Relaxed structures: amorphous Si0.6Al0.4O0.72N0.72 on 4H-SiC

The learned potential PET-MAD made the insulator by melting and quenching. DFT then relaxed each cell, the stacks only partly.

A periodic stack with two interfaces, and hydrogen caps where the channel is cut (Al20C120H24N40O42Si150), relaxed in r2SCAN:
396
Lattice="9.2284 5.328 0 -9.2284 5.328 0 0 0 45.7377" pbc="T T T"
Si 1.599 2.606 0.042
Si -6.075 5.238 0.044
Si 3.096 5.243 -0.004
Si -4.564 7.955 0.007
Si -1.509 2.599 0.109
Si -9.136 5.304 0.105
C -3.071 7.022 0.546
C 3.069 7.039 0.531
C -4.574 4.354 0.621
C 1.545 4.394 0.602
C 4.659 4.399 0.609
C -0.019 7.045 0.575
C -6.092 7.051 0.643
C -1.484 9.718 0.611
C 0.045 1.752 0.676
C -1.532 4.383 0.659
C 6.166 7.081 0.668
C 1.597 9.71 0.67
Si -3.079 1.778 2.527
Si -4.605 4.422 2.51
Si -1.544 4.433 2.531
Si 1.536 4.434 2.512
Si 4.624 4.433 2.509
Si -6.137 7.096 2.53
Si -3.076 7.088 2.492
Si -0.006 7.096 2.486
Si 3.073 7.093 2.477
Si -1.527 9.756 2.503
Si 1.549 9.753 2.533
Si 0.007 1.775 2.55
C -1.538 0.888 3.142
C 1.538 0.888 3.142
C -6.152 3.552 3.142
C -3.076 3.552 3.142
C 0 3.552 3.142
C 3.076 3.552 3.142
C 6.152 3.552 3.142
C -4.614 6.216 3.142
C -1.538 6.216 3.142
C 1.538 6.216 3.142
C 4.614 6.216 3.142
C 0 8.88 3.142
Si -1.538 0.888 5.036
Si 1.538 0.888 5.036
Si -6.152 3.552 5.036
Si -3.076 3.552 5.036
Si 0 3.552 5.036
Si 3.076 3.552 5.036
Si 6.152 3.552 5.036
Si -4.614 6.216 5.036
Si -1.538 6.216 5.036
Si 1.538 6.216 5.036
Si 4.614 6.216 5.036
Si 0 8.88 5.036
C -3.076 1.776 5.666
C 0 1.776 5.666
C 3.076 1.776 5.666
C -7.69 4.44 5.666
C -4.614 4.44 5.666
C -1.538 4.44 5.666
C 1.538 4.44 5.666
C 4.614 4.44 5.666
C 7.69 4.44 5.666
C -3.076 7.104 5.666
C 0 7.104 5.666
C 3.076 7.104 5.666
Si -3.076 1.776 7.554
Si 0 1.776 7.554
Si 3.076 1.776 7.554
Si -7.69 4.44 7.554
Si -4.614 4.44 7.554
Si -1.538 4.44 7.554
Si 1.538 4.44 7.554
Si 4.614 4.44 7.554
Si 7.69 4.44 7.554
Si -3.076 7.104 7.554
Si 0 7.104 7.554
Si 3.076 7.104 7.554
C 0 0 8.178
C -4.614 2.664 8.178
C -1.538 2.664 8.178
C 1.538 2.664 8.178
C 4.614 2.664 8.178
C -6.152 5.328 8.178
C -3.076 5.328 8.178
C 0 5.328 8.178
C 3.076 5.328 8.178
C 6.152 5.328 8.178
C -1.538 7.992 8.178
C 1.538 7.992 8.178
Si 0 0 10.071
Si -4.614 2.664 10.071
Si -1.538 2.664 10.071
Si 1.538 2.664 10.071
Si 4.614 2.664 10.071
Si -6.152 5.328 10.071
Si -3.076 5.328 10.071
Si 0 5.328 10.071
Si 3.076 5.328 10.071
Si 6.152 5.328 10.071
Si -1.538 7.992 10.071
Si 1.538 7.992 10.071
C -3.076 1.776 10.702
C 0 1.776 10.702
C 3.076 1.776 10.702
C -7.69 4.44 10.702
C -4.614 4.44 10.702
C -1.538 4.44 10.702
C 1.538 4.44 10.702
C 4.614 4.44 10.702
C 7.69 4.44 10.702
C -3.076 7.104 10.702
C 0 7.104 10.702
C 3.076 7.104 10.702
H -3.076 1.776 11.772
H 0 1.776 11.772
H 3.076 1.776 11.772
H -7.69 4.44 11.772
H -4.614 4.44 11.772
H -1.538 4.44 11.772
H 1.538 4.44 11.772
H 4.614 4.44 11.772
H 7.69 4.44 11.772
H -3.076 7.104 11.772
H 0 7.104 11.772
H 3.076 7.104 11.772
H -3.076 1.776 15.632
H 0 1.776 15.632
H 3.076 1.776 15.632
H -7.69 4.44 15.632
H -4.614 4.44 15.632
H -1.538 4.44 15.632
H 1.538 4.44 15.632
H 4.614 4.44 15.632
H 7.69 4.44 15.632
H -3.076 7.104 15.632
H 0 7.104 15.632
H 3.076 7.104 15.632
C -3.076 1.776 16.702
C 0 1.776 16.702
C 3.076 1.776 16.702
C -7.69 4.44 16.702
C -4.614 4.44 16.702
C -1.538 4.44 16.702
C 1.538 4.44 16.702
C 4.614 4.44 16.702
C 7.69 4.44 16.702
C -3.076 7.104 16.702
C 0 7.104 16.702
C 3.076 7.104 16.702
Si 0 0 17.333
Si -4.614 2.664 17.333
Si -1.538 2.664 17.333
Si 1.538 2.664 17.333
Si 4.614 2.664 17.333
Si -6.152 5.328 17.333
Si -3.076 5.328 17.333
Si 0 5.328 17.333
Si 3.076 5.328 17.333
Si 6.152 5.328 17.333
Si -1.538 7.992 17.333
Si 1.538 7.992 17.333
C 0 0 19.227
C -4.614 2.664 19.227
C -1.538 2.664 19.227
C 1.538 2.664 19.227
C 4.614 2.664 19.227
C -6.152 5.328 19.227
C -3.076 5.328 19.227
C 0 5.328 19.227
C 3.076 5.328 19.227
C 6.152 5.328 19.227
C -1.538 7.992 19.227
C 1.538 7.992 19.227
Si -3.076 1.776 19.85
Si 0 1.776 19.85
Si 3.076 1.776 19.85
Si -7.69 4.44 19.85
Si -4.614 4.44 19.85
Si -1.538 4.44 19.85
Si 1.538 4.44 19.85
Si 4.614 4.44 19.85
Si 7.69 4.44 19.85
Si -3.076 7.104 19.85
Si 0 7.104 19.85
Si 3.076 7.104 19.85
C -3.076 1.776 21.738
C 0 1.776 21.738
C 3.076 1.776 21.738
C -7.69 4.44 21.738
C -4.614 4.44 21.738
C -1.538 4.44 21.738
C 1.538 4.44 21.738
C 4.614 4.44 21.738
C 7.69 4.44 21.738
C -3.076 7.104 21.738
C 0 7.104 21.738
C 3.076 7.104 21.738
Si -1.538 0.888 22.369
Si 1.538 0.888 22.369
Si -6.152 3.552 22.369
Si -3.076 3.552 22.369
Si 0 3.552 22.369
Si 3.076 3.552 22.369
Si 6.152 3.552 22.369
Si -4.614 6.216 22.369
Si -1.538 6.216 22.369
Si 1.538 6.216 22.369
Si 4.614 6.216 22.369
Si 0 8.88 22.369
C -1.538 0.888 24.262
C 1.538 0.888 24.262
C -6.152 3.552 24.262
C -3.076 3.552 24.262
C 0 3.552 24.262
C 3.076 3.552 24.262
C 6.152 3.552 24.262
C -4.614 6.216 24.262
C -1.538 6.216 24.262
C 1.538 6.216 24.262
C 4.614 6.216 24.262
C 0 8.88 24.262
Si -3.074 1.782 24.917
Si -0.005 1.785 24.877
Si 3.072 1.782 24.89
Si -7.687 4.44 24.892
Si -4.608 4.441 24.864
Si -1.544 4.443 24.875
Si 1.522 4.439 24.91
Si 4.607 4.46 24.917
Si 7.673 4.464 24.903
Si -3.073 7.111 24.867
Si -0.007 7.108 24.9
Si 3.058 7.111 24.944
C -0.033 1.823 26.743
C -4.608 4.471 26.711
C -1.57 4.486 26.723
C -3.078 7.156 26.735
C -3.079 1.843 26.819
C 3.059 1.805 26.777
C -7.701 4.479 26.779
C 1.461 4.46 26.809
C 4.569 4.516 26.795
C 7.644 4.538 26.825
C -0.049 7.154 26.816
C 3.007 7.154 26.91
Si -6.121 5.343 27.342
Si -1.595 8.085 27.32
Si 0.004 0.091 27.354
Si -4.623 2.725 27.408
Si 1.485 2.659 27.391
Si 4.623 2.71 27.374
Si -3.079 5.382 27.358
Si -0.094 5.366 27.414
Si -1.526 2.759 27.455
Si 2.979 5.345 27.503
Si 6.054 5.459 27.538
Si 1.43 8.075 27.515
N 4.695 2.736 29.049
O -1.263 2.918 29.036
O -5.886 5.204 28.963
N 0.123 0.081 29.086
N -4.501 2.887 29.111
N -3.146 5.406 29.071
O -0.35 5.38 29.067
O -1.641 8.361 29.058
N 1.497 2.535 29.183
N 2.793 5.08 29.156
O 0.961 8.24 29.159
N 5.872 5.576 29.348
Al 3.115 3.308 29.594
Si -4.51 4.548 29.637
Si -0.256 9.206 29.75
Al 5.903 3.764 29.907
Si 1.014 1.148 30.109
Al -1.741 5.871 30.118
Al -0.05 3.691 30.185
Si 4.984 6.904 30.2
Si 2.472 5.429 30.799
O -0.093 1.94 31.085
O -7.181 5.74 31.12
N 3.544 6.696 31.185
N -0.979 9.72 31.217
O -2.993 2.122 31.254
O 3.231 3.781 31.286
N -4.525 4.592 31.327
N 0.923 5.002 31.343
Al -1.553 0.938 31.362
O -1.599 4.556 31.446
O -1.212 7.062 31.469
N -3.421 8.638 31.694
Si -5.881 5.312 32.075
Al -3.086 3.817 32.194
Si -1.8 8.528 32.175
Si 4.264 3.084 32.391
Al -0.379 5.652 32.433
O -5.383 6.836 32.562
Al 3.294 7.482 32.9
O -1.734 1.007 33.146
N -6.36 4.082 33.209
O 4.799 6.848 33.523
O 4.024 3.995 33.692
O 2.278 6.241 33.702
N -1.551 8.743 33.857
Si -2.962 1.804 34.038
O -1.115 6.078 33.955
N -2.935 3.54 34.105
Si 2.943 4.971 34.482
Al 7.892 5.159 34.487
Al -6.944 4.939 34.658
Si -1.704 7.313 34.82
O -8.779 5.496 34.938
O 1.844 3.942 35.057
O -6.163 6.504 35.12
O -3.328 7.053 35.251
N 6.623 6.207 35.432
Si -3.397 3.879 35.787
O 3.8 5.494 35.776
Si -4.769 6.682 35.928
O -0.878 7.552 36.189
Si 5.149 6.189 36.333
N -4.459 2.599 36.502
N -4.567 5.061 36.526
N 1.968 9.467 36.453
Al 2.059 3.258 36.613
Si -8.385 5.542 36.566
O -2.071 4.218 36.661
O 4.013 2.764 36.961
Al 0.35 8.366 37.066
N 1.194 1.712 37.231
Si -5.604 3.774 37.158
O -0.479 10.128 37.278
N 5.63 5.185 37.649
O 1.764 4.538 37.734
Si 4.896 3.741 38.135
Al -1.983 4.87 38.226
Al 7.322 5.691 38.286
N 1.052 7.338 38.344
Si 1.057 5.606 38.706
O -3.361 7.861 38.739
Si 0.519 1.605 38.781
N -5.8 3.544 38.931
N -1.109 1.967 39.007
N -0.473 4.982 39.165
O -8.233 5.501 39.371
O 3.966 4.015 39.454
N -3.37 5.187 39.475
Si 2.169 7.71 39.597
O 7.247 4.663 39.669
Si -3.786 6.869 39.946
O 1.214 2.637 39.971
Si -5.024 4.665 39.997
N 2.229 5.987 39.996
N -5.496 6.453 40.035
Al -0.634 3.435 40.151
Si 3.38 4.953 40.68
Si 2.544 2.057 40.809
O 1.699 8.577 40.905
Al 0.855 10.065 40.869
Si 7.128 4.909 41.203
Al -2.84 4.997 41.342
N -3.072 6.831 41.537
N -4.567 4.243 41.6
O 4.264 5.887 41.618
N 2.976 3.479 41.697
N -1.396 3.969 41.755
O -7.439 6.192 41.847
O 6.863 6.462 41.811
O 6.008 3.971 41.919
N -0.599 9.944 41.941
Si -3.008 7.96 42.801
Al 5.264 6.479 42.893
Al -1.319 0.808 43.294
Si -4.681 4.192 43.278
Al -0.13 8.869 43.342
Si 3.114 3.462 43.367
Si -1.464 4.158 43.397
Si -7.39 6.103 43.517
O 4.673 2.744 43.914
N -3.04 4.85 43.919
N 4.609 7.93 43.917
N -1.689 7.994 43.905
N 1.903 2.432 44.042
N -5.997 5.207 44.013
O -1.339 2.606 44.128
O 3.115 4.916 44.09
O -0.258 5.023 44.108
N -8.914 5.458 44.109
N 6.356 5.549 44.084
O 1.236 8.087 44.073
Si -1.567 7.936 45.644
Si 4.635 7.903 45.647
Si -3.058 5.205 45.663
Si -0.023 5.255 45.731
Si 6.221 5.326 45.72
Si 1.507 7.951 45.671

A periodic stack with two interfaces, and hydrogen caps where the channel is cut (Al20C120H24N40O42Si150), relaxed in r2SCAN:
396
Lattice="9.2284 5.328 0 -9.2284 5.328 0 0 0 44.9704" pbc="T T T"
Si 3.08 5.349 0.001
Si -1.474 7.99 0.024
Si 1.504 2.695 0.11
Si 1.577 8.011 0.065
Si 0.025 10.617 0.082
C -3.085 7.116 0.504
C -0.012 1.758 0.622
C -1.525 4.432 0.582
C 4.587 4.419 0.635
C -4.617 4.459 0.584
C 1.539 4.457 0.646
C 3.102 7.122 0.646
C 6.164 7.052 0.613
C 3.053 1.788 0.655
C -7.665 4.444 0.663
C 0.041 7.096 0.672
C -1.509 9.75 0.669
Si -0.011 1.772 2.526
Si 3.076 1.778 2.534
Si -7.684 4.437 2.54
Si -4.615 4.443 2.487
Si -1.537 4.436 2.486
Si 1.538 4.447 2.523
Si 4.609 4.436 2.513
Si -3.079 7.104 2.475
Si 0.011 7.098 2.532
Si 3.083 7.108 2.522
Si 6.155 7.092 2.496
Si -1.532 9.765 2.53
C -1.538 0.888 3.142
C 1.538 0.888 3.142
C -6.152 3.552 3.142
C -3.076 3.552 3.142
C 0 3.552 3.142
C 3.076 3.552 3.142
C 6.152 3.552 3.142
C -4.614 6.216 3.142
C -1.538 6.216 3.142
C 1.538 6.216 3.142
C 4.614 6.216 3.142
C 0 8.88 3.142
Si -1.538 0.888 5.036
Si 1.538 0.888 5.036
Si -6.152 3.552 5.036
Si -3.076 3.552 5.036
Si 0 3.552 5.036
Si 3.076 3.552 5.036
Si 6.152 3.552 5.036
Si -4.614 6.216 5.036
Si -1.538 6.216 5.036
Si 1.538 6.216 5.036
Si 4.614 6.216 5.036
Si 0 8.88 5.036
C -3.076 1.776 5.666
C 0 1.776 5.666
C 3.076 1.776 5.666
C -7.69 4.44 5.666
C -4.614 4.44 5.666
C -1.538 4.44 5.666
C 1.538 4.44 5.666
C 4.614 4.44 5.666
C 7.69 4.44 5.666
C -3.076 7.104 5.666
C 0 7.104 5.666
C 3.076 7.104 5.666
Si -3.076 1.776 7.554
Si 0 1.776 7.554
Si 3.076 1.776 7.554
Si -7.69 4.44 7.554
Si -4.614 4.44 7.554
Si -1.538 4.44 7.554
Si 1.538 4.44 7.554
Si 4.614 4.44 7.554
Si 7.69 4.44 7.554
Si -3.076 7.104 7.554
Si 0 7.104 7.554
Si 3.076 7.104 7.554
C 0 0 8.178
C -4.614 2.664 8.178
C -1.538 2.664 8.178
C 1.538 2.664 8.178
C 4.614 2.664 8.178
C -6.152 5.328 8.178
C -3.076 5.328 8.178
C 0 5.328 8.178
C 3.076 5.328 8.178
C 6.152 5.328 8.178
C -1.538 7.992 8.178
C 1.538 7.992 8.178
Si 0 0 10.071
Si -4.614 2.664 10.071
Si -1.538 2.664 10.071
Si 1.538 2.664 10.071
Si 4.614 2.664 10.071
Si -6.152 5.328 10.071
Si -3.076 5.328 10.071
Si 0 5.328 10.071
Si 3.076 5.328 10.071
Si 6.152 5.328 10.071
Si -1.538 7.992 10.071
Si 1.538 7.992 10.071
C -3.076 1.776 10.702
C 0 1.776 10.702
C 3.076 1.776 10.702
C -7.69 4.44 10.702
C -4.614 4.44 10.702
C -1.538 4.44 10.702
C 1.538 4.44 10.702
C 4.614 4.44 10.702
C 7.69 4.44 10.702
C -3.076 7.104 10.702
C 0 7.104 10.702
C 3.076 7.104 10.702
H -3.076 1.776 11.772
H 0 1.776 11.772
H 3.076 1.776 11.772
H -7.69 4.44 11.772
H -4.614 4.44 11.772
H -1.538 4.44 11.772
H 1.538 4.44 11.772
H 4.614 4.44 11.772
H 7.69 4.44 11.772
H -3.076 7.104 11.772
H 0 7.104 11.772
H 3.076 7.104 11.772
H -3.076 1.776 15.632
H 0 1.776 15.632
H 3.076 1.776 15.632
H -7.69 4.44 15.632
H -4.614 4.44 15.632
H -1.538 4.44 15.632
H 1.538 4.44 15.632
H 4.614 4.44 15.632
H 7.69 4.44 15.632
H -3.076 7.104 15.632
H 0 7.104 15.632
H 3.076 7.104 15.632
C -3.076 1.776 16.702
C 0 1.776 16.702
C 3.076 1.776 16.702
C -7.69 4.44 16.702
C -4.614 4.44 16.702
C -1.538 4.44 16.702
C 1.538 4.44 16.702
C 4.614 4.44 16.702
C 7.69 4.44 16.702
C -3.076 7.104 16.702
C 0 7.104 16.702
C 3.076 7.104 16.702
Si 0 0 17.333
Si -4.614 2.664 17.333
Si -1.538 2.664 17.333
Si 1.538 2.664 17.333
Si 4.614 2.664 17.333
Si -6.152 5.328 17.333
Si -3.076 5.328 17.333
Si 0 5.328 17.333
Si 3.076 5.328 17.333
Si 6.152 5.328 17.333
Si -1.538 7.992 17.333
Si 1.538 7.992 17.333
C 0 0 19.227
C -4.614 2.664 19.227
C -1.538 2.664 19.227
C 1.538 2.664 19.227
C 4.614 2.664 19.227
C -6.152 5.328 19.227
C -3.076 5.328 19.227
C 0 5.328 19.227
C 3.076 5.328 19.227
C 6.152 5.328 19.227
C -1.538 7.992 19.227
C 1.538 7.992 19.227
Si -3.076 1.776 19.85
Si 0 1.776 19.85
Si 3.076 1.776 19.85
Si -7.69 4.44 19.85
Si -4.614 4.44 19.85
Si -1.538 4.44 19.85
Si 1.538 4.44 19.85
Si 4.614 4.44 19.85
Si 7.69 4.44 19.85
Si -3.076 7.104 19.85
Si 0 7.104 19.85
Si 3.076 7.104 19.85
C -3.076 1.776 21.738
C 0 1.776 21.738
C 3.076 1.776 21.738
C -7.69 4.44 21.738
C -4.614 4.44 21.738
C -1.538 4.44 21.738
C 1.538 4.44 21.738
C 4.614 4.44 21.738
C 7.69 4.44 21.738
C -3.076 7.104 21.738
C 0 7.104 21.738
C 3.076 7.104 21.738
Si -1.538 0.888 22.369
Si 1.538 0.888 22.369
Si -6.152 3.552 22.369
Si -3.076 3.552 22.369
Si 0 3.552 22.369
Si 3.076 3.552 22.369
Si 6.152 3.552 22.369
Si -4.614 6.216 22.369
Si -1.538 6.216 22.369
Si 1.538 6.216 22.369
Si 4.614 6.216 22.369
Si 0 8.88 22.369
C -1.538 0.888 24.262
C 1.538 0.888 24.262
C -6.152 3.552 24.262
C -3.076 3.552 24.262
C 0 3.552 24.262
C 3.076 3.552 24.262
C 6.152 3.552 24.262
C -4.614 6.216 24.262
C -1.538 6.216 24.262
C 1.538 6.216 24.262
C 4.614 6.216 24.262
C 0 8.88 24.262
Si -0.001 1.781 24.884
Si -1.535 4.441 24.92
Si 1.54 4.44 24.898
Si 4.614 4.426 24.891
Si 7.697 4.445 24.872
Si -4.621 4.451 24.899
Si -6.148 7.101 24.936
Si -3.087 7.101 24.869
Si 0.005 7.104 24.861
Si 3.062 7.101 24.892
Si 6.155 7.099 24.852
Si 1.53 9.769 24.912
C -0.02 1.793 26.74
C 7.699 4.455 26.741
C -3.108 7.097 26.714
C -0.003 7.102 26.694
C -1.552 4.439 26.838
C 4.614 4.421 26.761
C 1.542 4.463 26.771
C 6.14 7.094 26.757
C 1.525 9.766 26.789
C -4.638 4.458 26.892
C -6.141 7.101 26.858
C 3.037 7.102 26.878
Si 4.6 7.988 27.114
Si -1.556 7.979 27.211
Si 0.002 0.022 27.407
Si -1.551 2.66 27.402
Si 1.52 2.702 27.393
Si 6.144 5.286 27.374
Si 0.01 5.361 27.419
Si 3.094 5.283 27.453
Si -3.067 5.374 27.487
Si -4.573 7.993 27.466
Si 1.433 8.014 27.498
Si -6.232 5.328 27.557
O -1.562 7.791 28.814
N -0.04 0.274 29.146
O -1.72 2.396 29.058
N 1.441 2.705 29.085
O 3.263 5.131 29.057
N 6.217 5.278 29.08
N 0.087 5.532 29.112
O -3.112 5.554 29.078
O -4.291 8.133 29.139
N 1.14 8.046 29.193
N -6.551 5.324 29.263
Si 1.458 1.131 29.732
Si 7.614 5.995 29.702
Si -0.262 7.139 29.698
Al 4.707 4.51 29.88
Al 0.887 4.2 30.051
Al -2.993 6.975 30.147
Al 2.178 9.11 30.292
Al -1.929 2.913 30.873
O -3.569 3.316 31.035
N -1.306 7.226 31.028
O -0.346 3.536 31.221
N -1.732 1.099 31.261
O 1.684 1.497 31.362
O 1.871 4.36 31.504
N 3.126 7.981 31.513
O 4.477 4.557 31.611
O -3.918 6.767 31.619
N 1.205 9.624 31.875
Si -4.674 3.258 32.179
Al 0.877 3 32.473
Si 3.162 4.53 32.507
Si -0.963 6.928 32.642
O 0.675 6.926 32.584
Si 1.752 8.155 32.605
Si -7.772 5.743 32.655
Si -1.463 1.126 32.885
Si -3.625 6.011 33.014
N -1.919 5.535 33.107
N -4.605 4.62 33.163
N 0.169 1.347 33.308
N -2.046 2.682 33.433
N 2.567 3.223 33.581
N 2.755 5.64 33.777
O -1.418 7.958 33.836
N 6.774 5.579 33.948
O 4.723 7.425 33.858
O 0.171 4.153 33.955
Si -1.567 4.189 34.059
N -6.876 5.947 34.181
N 2.298 8.367 34.166
Al -5.895 4.48 34.443
N -3.877 7.009 34.443
Si 1.745 4.459 34.536
Si -3.014 1.816 34.6
Si 3.223 7.041 34.589
Al -5.669 7.364 34.677
Al 0.711 0.949 35.088
Si -2.338 7.539 35.151
O -2.501 3.996 35.408
Si 7.269 5.104 35.511
O -0.359 10.419 35.651
O -1.58 6.355 36.023
O -5.366 4.363 36.123
N 1.798 4.479 36.171
N 6.446 6.532 36.217
N 3.405 6.963 36.246
N -2.291 8.906 36.24
O 0.69 2.109 36.323
O 3.287 2.292 36.449
Al -3.608 4.598 36.625
O 0.724 7.223 36.677
Si 1.843 2.998 36.962
Al 1.931 6.057 36.955
Si 3.609 8.381 37.141
O -3.978 3.101 37.579
N -3.549 6.066 37.625
Si -1.895 6.18 37.654
Si -1.485 9.11 37.8
Si 6.026 6.897 37.896
Al -4.994 7.059 38.015
O -1.393 4.719 38.295
Al 0.758 7.807 38.271
O 0.133 9.511 38.288
O 1.785 3.268 38.537
O 4.717 3.342 38.507
N 6.854 5.071 38.539
O -6.178 5.983 38.612
N -1.275 7.535 38.554
N 2.66 8.508 38.56
N 4.616 6.259 38.748
O 1.817 6.177 38.77
O -1.997 2.274 38.923
Si 5.216 4.681 39.21
Al -7.413 4.998 39.236
O 0.611 1.11 39.318
Si 3.151 6.977 39.363
Al -1.108 0.788 39.486
Si -1.58 3.943 39.797
Si 1.26 2.532 39.908
Al -1.504 7.325 40.361
N -0.125 3.348 40.577
O -1.453 5.562 40.616
O 5.065 4.579 40.795
N -3.045 3.914 40.914
O 3.077 7.066 40.924
N 2.457 2.305 41.028
O -7.615 4.54 40.969
O 7.938 5.521 41.035
O 0.032 7.59 41.133
N -3.049 7.31 41.375
Si -2.865 5.63 41.57
Al 5.521 3.575 42.102
Al 0.039 3.701 42.367
Si 2.749 1.929 42.546
Si -3.131 3.372 42.538
Si -7.697 4.525 42.529
Al 7.639 5.892 42.605
Al 3.279 7.059 42.579
Si 0.142 7.126 42.655
N -1.571 2.558 43.144
N -4.497 2.618 43.234
N -3.052 5.027 43.174
N 0.12 5.455 43.181
N -6.512 5.611 43.239
N 1.597 8.122 43.224
O 4.174 2.674 43.271
N 6.269 4.885 43.284
O 0.085 10.527 43.335
O 1.44 2.754 43.392
O 3.083 5.521 43.373
O -1.121 7.887 43.407
Si -1.557 2.633 44.941
Si 6.14 5.218 44.925
Si -3.067 5.309 44.869
Si 0.025 5.348 44.927
Si -4.572 2.653 44.955
Si 4.545 2.676 44.966
Si -6.172 5.368 44.951
